Relaxed structures from a DFT study of Ta(N(CH3)2)3 adsorbed on Si-terminated TaSi2(10-12)

They can include metastable forms and reference structures, such as a clean host or a free molecule. Learned potentials proposed many of the starting structures, and made any amorphous part.

A slab (C6H18N3Si80Ta37), relaxed in rev-vdW-DF2 with the first 60 atoms held:
144
Lattice="14.3049 0 0 -1.4219 14.2341 0 0 0 25" pbc="T T F"
Si 10.787 1.638 6
Si 6.519 2.264 6.038
Si -0.297 5.197 6
Si 9.74 5.822 6.038
Si 2.923 8.755 6
Si 12.961 9.381 6.038
Si 6.144 12.314 6
Si 1.877 12.939 6.038
Si 13.721 0.529 6.488
Si 2.636 4.087 6.488
Si 5.857 7.646 6.488
Si 9.078 11.204 6.488
Ta 8.317 0.564 6.88
Si 4.068 1.101 6.86
Ta 11.538 4.123 6.88
Si 7.289 4.66 6.86
Ta 0.454 7.681 6.88
Si 10.509 8.218 6.86
Ta 3.675 11.24 6.88
Si -0.575 11.777 6.86
Ta 0.257 3.004 7.31
Ta 3.478 6.563 7.31
Ta 6.698 10.121 7.31
Ta 9.919 13.68 7.31
Ta 1.67 0.107 7.74
Ta 4.891 3.665 7.74
Ta 8.112 7.224 7.74
Ta 11.332 10.782 7.74
Si 9.069 3.049 7.759
Si 12.289 6.607 7.759
Si 1.205 10.166 7.759
Si 4.426 13.724 7.759
Si 12.182 1.921 8.132
Si 1.098 5.48 8.132
Si 4.319 9.038 8.132
Si 7.539 12.597 8.132
Si 6.761 2.045 8.581
Si 2.493 2.671 8.62
Si 9.981 5.604 8.581
Si 5.714 6.229 8.62
Si 13.202 9.162 8.581
Si 8.935 9.788 8.62
Si 2.118 12.721 8.581
Si 12.156 13.346 8.62
Si 9.695 0.936 9.069
Si 12.915 4.494 9.069
Si 1.831 8.053 9.069
Si 5.052 11.611 9.069
Si 0.042 1.508 9.442
Si 3.263 5.067 9.442
Si 6.483 8.625 9.442
Si 9.704 12.184 9.442
Ta 4.291 0.971 9.461
Ta 7.512 4.53 9.461
Ta 10.733 8.088 9.461
Ta -0.351 11.647 9.461
Ta 10.536 3.411 9.891
Ta -0.548 6.97 9.891
Ta 2.672 10.528 9.891
Ta 5.893 14.087 9.891
Ta 11.948 0.51 10.313
Si 5.047 3.44 10.316
Ta 0.864 4.081 10.302
Si 8.27 7.001 10.31
Ta 4.092 7.651 10.319
Si 11.492 10.559 10.309
Ta 7.316 11.168 10.286
Si 0.402 14.118 10.313
Si 8.167 2.329 10.718
Si 11.4 5.881 10.701
Si 0.326 9.439 10.703
Si 3.521 13.014 10.715
Si 12.775 3.083 11.174
Si 1.696 6.66 11.177
Si 9.151 9.564 11.247
Si 4.905 10.177 11.157
Si 8.159 13.75 11.153
Si 2.696 2.47 11.257
Si 5.914 6.021 11.269
Si 12.369 13.135 11.256
Si 5.651 1.367 11.724
Si 8.86 4.906 11.723
Si 12.092 8.474 11.709
Si 1.019 12.035 11.713
Ta 0.287 1.415 12.028
Ta 3.504 4.979 12.024
Ta 6.737 8.524 12.024
Ta 9.968 12.077 12.031
Si 5.701 12.522 11.952
Si 10.399 1.902 12.213
Si 13.628 5.486 12.215
Si 2.55 9.04 12.256
Ta 3.318 0.246 12.402
Ta 6.526 3.79 12.394
Ta 9.761 7.341 12.386
Ta 12.993 10.907 12.38
Ta 7.908 0.803 12.805
Ta 11.119 4.465 12.839
Ta 0.043 8.039 12.845
Ta 3.325 11.603 12.839
Si 1.136 3.841 12.942
Si 7.551 11.053 12.907
Si 12.221 0.287 12.959
Si 4.375 7.459 12.959
Si 4.141 2.68 13.242
Si 7.369 6.214 13.242
Si 10.584 9.784 13.222
Si -0.485 13.348 13.234
Si 12.778 2.675 13.583
Si 8.857 3.251 13.604
Si 1.723 6.252 13.579
Si 12.084 6.87 13.617
Si 1.025 10.439 13.627
Si 5.23 10.018 13.708
Si 8.301 13.365 13.72
Si 4.022 14.01 13.848
Ta 5.933 12.527 14.452
H 7.621 9.432 15.324
N 5.651 10.213 15.495
H 8.916 11.091 15.503
N 8.09 13.046 15.535
H 7.001 1.421 15.703
N 4.373 13.914 15.683
H 9.139 0.873 15.863
H 2.819 12.495 15.934
C 6.77 9.409 16.018
H 3.606 10.53 15.961
H 6.46 8.354 16.132
C 8.894 11.976 16.15
C 6.267 0.908 16.342
H 9.935 12.315 16.299
C 9.626 0.027 16.365
C 4.493 10.054 16.398
H 10.688 0.285 16.531
H 5.423 1.6 16.52
C 3.298 13.313 16.491
H 4.267 8.982 16.552
H 2.524 14.067 16.722
H 7.089 9.786 17.002
H 8.474 11.698 17.131
H 6.737 0.673 17.312
H 7.726 14.098 17.345
H 4.709 10.508 17.379
H 3.697 12.92 17.441

A slab (C6H18N3Si80Ta37), relaxed in rev-vdW-DF2 with the first 60 atoms held:
144
Lattice="14.3049 0 0 -1.4219 14.2341 0 0 0 25" pbc="T T F"
Si 10.787 1.638 6
Si 6.519 2.264 6.038
Si -0.297 5.197 6
Si 9.74 5.822 6.038
Si 2.923 8.755 6
Si 12.961 9.381 6.038
Si 6.144 12.314 6
Si 1.877 12.939 6.038
Si 13.721 0.529 6.488
Si 2.636 4.087 6.488
Si 5.857 7.646 6.488
Si 9.078 11.204 6.488
Ta 8.317 0.564 6.88
Si 4.068 1.101 6.86
Ta 11.538 4.123 6.88
Si 7.289 4.66 6.86
Ta 0.454 7.681 6.88
Si 10.509 8.218 6.86
Ta 3.675 11.24 6.88
Si -0.575 11.777 6.86
Ta 0.257 3.004 7.31
Ta 3.478 6.563 7.31
Ta 6.698 10.121 7.31
Ta 9.919 13.68 7.31
Ta 1.67 0.107 7.74
Ta 4.891 3.665 7.74
Ta 8.112 7.224 7.74
Ta 11.332 10.782 7.74
Si 9.069 3.049 7.759
Si 12.289 6.607 7.759
Si 1.205 10.166 7.759
Si 4.426 13.724 7.759
Si 12.182 1.921 8.132
Si 1.098 5.48 8.132
Si 4.319 9.038 8.132
Si 7.539 12.597 8.132
Si 6.761 2.045 8.581
Si 2.493 2.671 8.62
Si 9.981 5.604 8.581
Si 5.714 6.229 8.62
Si 13.202 9.162 8.581
Si 8.935 9.788 8.62
Si 2.118 12.721 8.581
Si 12.156 13.346 8.62
Si 9.695 0.936 9.069
Si 12.915 4.494 9.069
Si 1.831 8.053 9.069
Si 5.052 11.611 9.069
Si 0.042 1.508 9.442
Si 3.263 5.067 9.442
Si 6.483 8.625 9.442
Si 9.704 12.184 9.442
Ta 4.291 0.971 9.461
Ta 7.512 4.53 9.461
Ta 10.733 8.088 9.461
Ta -0.351 11.647 9.461
Ta 10.536 3.411 9.891
Ta -0.548 6.97 9.891
Ta 2.672 10.528 9.891
Ta 5.893 14.087 9.891
Ta 11.946 0.512 10.312
Si 5.045 3.454 10.313
Ta 0.863 4.079 10.301
Si 8.272 7 10.309
Ta 4.092 7.655 10.322
Si 11.491 10.56 10.31
Ta 7.319 11.178 10.296
Si 0.395 14.114 10.31
Si 8.176 2.325 10.717
Si 11.401 5.882 10.698
Si 0.325 9.44 10.7
Si 3.524 12.995 10.696
Si 8.146 13.749 11.147
Si 12.774 3.082 11.172
Si 1.696 6.656 11.175
Si 9.146 9.56 11.245
Si 4.909 10.195 11.157
Si 2.687 2.467 11.261
Si 5.91 6.025 11.269
Si 12.353 13.127 11.262
Si 5.67 1.375 11.691
Si 8.863 4.907 11.717
Si 12.096 8.471 11.703
Si 1.014 12.033 11.716
Ta 0.274 1.408 12.034
Ta 3.503 4.977 12.031
Ta 6.735 8.54 12.017
Ta 9.934 12.069 12.026
Si 5.71 12.555 11.992
Si 10.387 1.921 12.207
Si 13.628 5.488 12.216
Si 2.541 9.042 12.243
Ta 3.32 0.239 12.381
Ta 6.532 3.792 12.392
Ta 9.768 7.341 12.383
Ta 12.998 10.902 12.382
Ta 7.919 0.842 12.826
Ta 11.12 4.47 12.838
Ta 0.045 8.043 12.844
Ta 3.328 11.605 12.849
Si 1.128 3.843 12.941
Si 7.519 11.063 12.939
Si 12.18 0.307 12.954
Si 4.363 7.47 12.962
Si 4.163 2.671 13.228
Si 7.376 6.226 13.227
Si 10.603 9.779 13.211
Si -0.488 13.349 13.232
Si 12.792 2.697 13.584
Si 8.853 3.277 13.62
Si 1.711 6.245 13.58
Si 12.084 6.876 13.617
Si 1.027 10.441 13.639
Si 4.116 14.008 13.638
Si 5.179 9.947 13.678
Si 8.325 13.437 13.688
Ta 5.888 12.506 14.668
H 7.639 9.407 15.252
N 5.647 10.12 15.446
H 9.09 11.099 15.395
N 8.238 13.04 15.47
H 9.07 0.795 15.925
C 6.785 9.324 15.939
H 6.51 8.256 16.003
H 3.631 10.514 16.001
C 9.127 12.002 16.017
H 10.173 12.358 16.034
H 5.185 0.232 16.097
C 9.756 0.025 16.303
H 10.786 0.426 16.275
H 4.17 8.83 16.283
C 4.476 9.892 16.327
N 5.285 13.045 16.529
H 7.088 9.663 16.943
H 8.832 11.747 17.048
C 4.279 14.013 16.952
H 8.082 14.027 17.348
H 4.729 10.133 17.368
H 6.166 0.592 17.543
H 6.675 11.744 17.472
H 3.52 13.525 17.594
C 5.902 12.481 17.724
H 6.365 13.273 18.341
H 5.145 11.989 18.363

A slab (C6H18N3Si80Ta37), relaxed in rev-vdW-DF2 with the first 60 atoms held:
144
Lattice="14.3049 0 0 -1.4219 14.2341 0 0 0 25" pbc="T T F"
Si 10.787 1.638 6
Si 6.519 2.264 6.038
Si -0.297 5.197 6
Si 9.74 5.822 6.038
Si 2.923 8.755 6
Si 12.961 9.381 6.038
Si 6.144 12.314 6
Si 1.877 12.939 6.038
Si 13.721 0.529 6.488
Si 2.636 4.087 6.488
Si 5.857 7.646 6.488
Si 9.078 11.204 6.488
Ta 8.317 0.564 6.88
Si 4.068 1.101 6.86
Ta 11.538 4.123 6.88
Si 7.289 4.66 6.86
Ta 0.454 7.681 6.88
Si 10.509 8.218 6.86
Ta 3.675 11.24 6.88
Si -0.575 11.777 6.86
Ta 0.257 3.004 7.31
Ta 3.478 6.563 7.31
Ta 6.698 10.121 7.31
Ta 9.919 13.68 7.31
Ta 1.67 0.107 7.74
Ta 4.891 3.665 7.74
Ta 8.112 7.224 7.74
Ta 11.332 10.782 7.74
Si 9.069 3.049 7.759
Si 12.289 6.607 7.759
Si 1.205 10.166 7.759
Si 4.426 13.724 7.759
Si 12.182 1.921 8.132
Si 1.098 5.48 8.132
Si 4.319 9.038 8.132
Si 7.539 12.597 8.132
Si 6.761 2.045 8.581
Si 2.493 2.671 8.62
Si 9.981 5.604 8.581
Si 5.714 6.229 8.62
Si 13.202 9.162 8.581
Si 8.935 9.788 8.62
Si 2.118 12.721 8.581
Si 12.156 13.346 8.62
Si 9.695 0.936 9.069
Si 12.915 4.494 9.069
Si 1.831 8.053 9.069
Si 5.052 11.611 9.069
Si 0.042 1.508 9.442
Si 3.263 5.067 9.442
Si 6.483 8.625 9.442
Si 9.704 12.184 9.442
Ta 4.291 0.971 9.461
Ta 7.512 4.53 9.461
Ta 10.733 8.088 9.461
Ta -0.351 11.647 9.461
Ta 10.536 3.411 9.891
Ta -0.548 6.97 9.891
Ta 2.672 10.528 9.891
Ta 5.893 14.087 9.891
Ta 11.943 0.521 10.31
Si 5.032 3.463 10.308
Ta 0.861 4.083 10.303
Si 8.276 7.018 10.31
Si 11.485 10.554 10.305
Ta 7.309 11.181 10.326
Si 0.384 14.107 10.298
Ta 4.104 7.685 10.432
Si 8.186 2.326 10.728
Si 11.399 5.893 10.69
Si 0.275 9.442 10.679
Si 3.529 12.989 10.734
Si 6.005 6 11.131
Si 8.138 13.757 11.147
Si 2.697 2.467 11.226
Si 12.776 3.08 11.167
Si 1.714 6.665 11.211
Si 9.166 9.572 11.238
Si 4.95 10.282 11.159
Si 12.363 13.131 11.244
Si 5.696 1.397 11.664
Si 8.898 4.913 11.653
Si 12.078 8.486 11.716
Si 1.052 12.02 11.736
Ta 0.28 1.413 12.028
Ta 3.495 4.946 12.032
Ta 6.776 8.516 11.992
Ta 9.951 12.061 12.006
Si 2.36 9.052 12.097
Si 5.743 12.576 12.105
Si 10.404 1.937 12.241
Si 13.634 5.486 12.204
Ta 3.285 0.25 12.351
Ta 6.536 3.811 12.383
Ta 9.765 7.344 12.388
Ta 12.989 10.909 12.375
Ta 11.128 4.489 12.835
Ta 0.02 8.038 12.847
Si 12.219 0.298 12.941
Si 1.153 3.8 12.947
Ta 7.936 0.92 12.97
Si 7.527 10.956 13.038
Ta 3.35 11.567 13.002
Si 4.122 2.663 13.223
Si 4.951 6.773 13.218
Si 4.477 9.075 13.159
Si -0.483 13.341 13.22
Si 7.396 6.225 13.281
Si 10.568 9.788 13.25
Si 8.319 13.323 13.516
Si 4.047 14.065 13.499
Si 12.784 2.696 13.579
Si 8.861 3.408 13.6
Si 1.583 6.144 13.591
Si 12.073 6.873 13.611
Si 0.955 10.419 13.635
Ta 5.944 12.797 14.73
N 7.791 0.679 15.249
N 4.091 11.617 15.212
H 5.756 1.351 15.443
H 5.254 9.839 15.486
H 8.626 11.191 15.569
H 2.769 13.267 15.62
H 9.883 0.404 15.658
H 3.508 9.666 15.87
C 4.379 10.344 15.92
C 9.014 0.951 16.045
C 6.725 1.43 15.954
H 9.25 2.032 16.008
H 6.991 2.502 16
C 3.083 12.312 16.06
H 2.183 11.68 16.158
N 6.911 12.135 16.38
C 8.189 11.46 16.54
H 6.607 1.063 16.991
H 4.597 10.54 16.984
H 8.862 0.672 17.102
H 8.067 10.528 17.128
H 8.912 12.101 17.083
H 3.481 12.496 17.075
H 5.407 13.017 17.598
C 6.346 12.447 17.685
H 6.134 11.53 18.268
H 7.048 13.057 18.286

A slab (C6H18N3Si80Ta37), relaxed in rev-vdW-DF2 with the first 60 atoms held:
144
Lattice="14.3049 0 0 -1.4219 14.2341 0 0 0 25" pbc="T T F"
Si 10.787 1.638 6
Si 6.519 2.264 6.038
Si -0.297 5.197 6
Si 9.74 5.822 6.038
Si 2.923 8.755 6
Si 12.961 9.381 6.038
Si 6.144 12.314 6
Si 1.877 12.939 6.038
Si 13.721 0.529 6.488
Si 2.636 4.087 6.488
Si 5.857 7.646 6.488
Si 9.078 11.204 6.488
Ta 8.317 0.564 6.88
Si 4.068 1.101 6.86
Ta 11.538 4.123 6.88
Si 7.289 4.66 6.86
Ta 0.454 7.681 6.88
Si 10.509 8.218 6.86
Ta 3.675 11.24 6.88
Si -0.575 11.777 6.86
Ta 0.257 3.004 7.31
Ta 3.478 6.563 7.31
Ta 6.698 10.121 7.31
Ta 9.919 13.68 7.31
Ta 1.67 0.107 7.74
Ta 4.891 3.665 7.74
Ta 8.112 7.224 7.74
Ta 11.332 10.782 7.74
Si 9.069 3.049 7.759
Si 12.289 6.607 7.759
Si 1.205 10.166 7.759
Si 4.426 13.724 7.759
Si 12.182 1.921 8.132
Si 1.098 5.48 8.132
Si 4.319 9.038 8.132
Si 7.539 12.597 8.132
Si 6.761 2.045 8.581
Si 2.493 2.671 8.62
Si 9.981 5.604 8.581
Si 5.714 6.229 8.62
Si 13.202 9.162 8.581
Si 8.935 9.788 8.62
Si 2.118 12.721 8.581
Si 12.156 13.346 8.62
Si 9.695 0.936 9.069
Si 12.915 4.494 9.069
Si 1.831 8.053 9.069
Si 5.052 11.611 9.069
Si 0.042 1.508 9.442
Si 3.263 5.067 9.442
Si 6.483 8.625 9.442
Si 9.704 12.184 9.442
Ta 4.291 0.971 9.461
Ta 7.512 4.53 9.461
Ta 10.733 8.088 9.461
Ta -0.351 11.647 9.461
Ta 10.536 3.411 9.891
Ta -0.548 6.97 9.891
Ta 2.672 10.528 9.891
Ta 5.893 14.087 9.891
Ta 11.95 0.514 10.295
Si 5.052 3.446 10.318
Ta 0.869 4.072 10.3
Si 8.265 7.01 10.317
Ta 4.077 7.631 10.287
Si 11.503 10.56 10.324
Ta 7.313 11.189 10.338
Si 0.405 14.114 10.318
Si 8.18 2.332 10.699
Si 11.396 5.886 10.697
Si 0.312 9.438 10.694
Si 3.537 13 10.716
Si 12.778 3.079 11.17
Si 1.69 6.64 11.167
Si 9.14 9.562 11.188
Si 4.914 10.215 11.183
Si 12.38 13.133 11.25
Si 8.133 13.76 11.155
Si 2.701 2.458 11.264
Si 5.935 6.041 11.303
Si 5.647 1.357 11.722
Si 12.076 8.479 11.745
Si 1.023 12.032 11.738
Si 8.842 4.951 11.75
Ta 0.29 1.406 12.026
Ta 3.509 4.977 12.027
Ta 6.724 8.523 11.961
Ta 9.958 12.104 11.999
Si 10.404 1.922 12.201
Si 13.629 5.476 12.193
Si 2.505 9.036 12.158
Si 5.775 12.577 12.227
Ta 3.32 0.226 12.394
Ta 6.534 3.796 12.404
Ta 9.747 7.364 12.404
Ta 12.987 10.902 12.402
Ta 7.908 0.914 12.83
Ta 11.128 4.461 12.83
Ta 0.037 8.03 12.83
Ta 3.321 11.546 12.846
Si 12.22 0.25 12.937
Si 1.123 3.833 12.941
Si 4.302 7.463 12.898
Si 7.674 10.899 13.008
Si 4.162 2.667 13.241
Si 7.403 6.339 13.348
Si 10.452 9.844 13.347
Si -0.506 13.337 13.251
Si 8.128 13.341 13.541
Si 12.76 2.634 13.569
Si 8.872 3.296 13.613
Si 1.686 6.215 13.57
Si 12.09 6.817 13.594
Si 1.031 10.413 13.625
Si 4.236 13.951 13.622
Si 5.098 9.692 13.718
Ta 8.12 8.598 14.619
N 9.983 9.829 15.204
H 8.997 11.717 15.339
N 5.994 9.262 15.359
H 5.284 7.257 15.488
H 8.505 5.496 15.614
H 11.137 8.09 15.662
H 6.529 11.297 15.711
H 10.743 11.757 15.716
H 12.019 9.64 15.825
C 9.815 11.166 15.819
C 11.048 9.135 15.98
C 5.272 8.182 16.081
C 6.017 10.471 16.226
N 8.375 7.497 16.282
H 4.224 8.476 16.27
H 4.985 10.798 16.448
C 8.459 6.067 16.546
H 9.586 11.06 16.892
H 5.759 7.983 17.047
H 7.585 5.72 17.133
H 9.368 5.841 17.137
H 10.809 9.166 17.051
H 6.525 10.258 17.178
H 8.418 9.301 17.417
C 8.428 8.21 17.557
H 9.34 7.946 18.122
H 7.566 7.943 18.198
